Relaxed crystal structures

Tl2SbF5 (Cmcm), relaxed in r2SCAN:
{"group": "Cmcm", "cell": {"a": 6.436, "b": 13.914, "c": 6.702}, "sites": [["Tl", "4c", 0, 0.7534, 0.25], ["Tl", "4c", 0, 0.4322, 0.25], ["Sb", "4c", 0, 0.0926, 0.25], ["F", "4c", 0, 0.2346, 0.25], ["F", "16h", 0.2281, 0.1219, 0.0359]]}

Tl2BiF5 (Cmcm), relaxed in r2SCAN:
{"group": "Cmcm", "cell": {"a": 6.879, "b": 13.383, "c": 6.531}, "sites": [["Tl", "4c", 0, 0.7499, 0.25], ["Tl", "4c", 0, 0.4339, 0.25], ["Bi", "4c", 0, 0.0842, 0.25], ["F", "4c", 0, 0.2399, 0.25], ["F", "16h", 0.215, 0.1158, 0.0073]]}

Tl2LuF5 (Cmcm), relaxed in r2SCAN:
{"group": "Cmcm", "cell": {"a": 6.469, "b": 12.323, "c": 7.171}, "sites": [["Tl", "8f", 0, 0.3196, 0.0035], ["Lu", "4c", 0, 0.0234, 0.25], ["F", "4c", 0, 0.8495, 0.25], ["F", "8g", 0.2092, 0.1604, 0.25], ["F", "8e", 0.1999, 0, 0]]}

Tl2BiF5 (P21/m), relaxed in r2SCAN:
{"group": "P2_1/m", "cell": {"a": 7.013, "b": 6.478, "c": 7.302, "beta": 115}, "sites": [["Tl", "2e", 0.0657, 0.25, 0.1514], ["Tl", "2e", 0.7218, 0.25, 0.493], ["Bi", "2e", 0.3728, 0.25, 0.8413], ["F", "2e", 0.3211, 0.25, 0.5285], ["F", "4f", 0.1169, 0.0188, 0.7204], ["F", "4f", 0.4148, 0.0164, 0.1616]]}

Tl2LuF5 (Cmcm), relaxed in r2SCAN:
{"group": "Cmcm", "cell": {"a": 12.059, "b": 6.691, "c": 7.18}, "sites": [["Tl", "8e", 0.1599, 0, 0], ["Lu", "4c", 0, 0.4233, 0.25], ["F", "4c", 0, 0.096, 0.25], ["F", "8f", 0, 0.324, 0.5542], ["F", "8g", 0.1742, 0.3779, 0.25]]}

TlPb2F5 (I4/mcm), relaxed in r2SCAN:
{"group": "I4/mcm", "cell": {"a": 7.084, "c": 11.93}, "sites": [["Tl", "4a", 0, 0, 0.25], ["Pb", "8h", 0.1654, 0.6654, 0], ["F", "4c", 0, 0, 0], ["F", "16l", 0.1615, 0.6615, 0.3755]]}

TlPb2F5 (Cmcm), relaxed in r2SCAN:
{"group": "Cmcm", "cell": {"a": 13.462, "b": 6.608, "c": 6.602}, "sites": [["Tl", "4c", 0, 0.24, 0.25], ["Pb", "8g", 0.1682, 0.7443, 0.25], ["F", "4c", 0, 0.7665, 0.25], ["F", "8e", 0.14, 0, 0], ["F", "8e", 0.3739, 0, 0]]}
